Relaxed crystal structures

NaScHfO4 (Pnma), relaxed in r2SCAN:
{"group": "Pnma", "cell": {"a": 9.503, "b": 3.166, "c": 11.246}, "sites": [["Na", "4c", 0.7526, 0.25, 0.6489], ["Hf", "4c", 0.4162, 0.25, 0.1105], ["Sc", "4c", 0.4341, 0.25, 0.6068], ["O", "4c", 0.2116, 0.25, 0.1562], ["O", "4c", 0.1146, 0.25, 0.4853], ["O", "4c", 0.517, 0.25, 0.7876], ["O", "4c", 0.4268, 0.25, 0.4237]]}

Na2S2O3 (Cmc21), relaxed in r2SCAN:
{"group": "Cmc2_1", "cell": {"a": 5.709, "b": 9.861, "c": 7.717}, "sites": [["Na", "4a", 0, 0.0429, 0.03], ["Na", "4a", 0, 0.3338, 0.2639], ["S", "4a", 0, 0.6298, 0.32], ["S", "4a", 0, 0.7533, 0.1175], ["O", "4a", 0, 0.7148, 0.4759], ["O", "8b", 0.212, 0.5416, 0.3135]]}
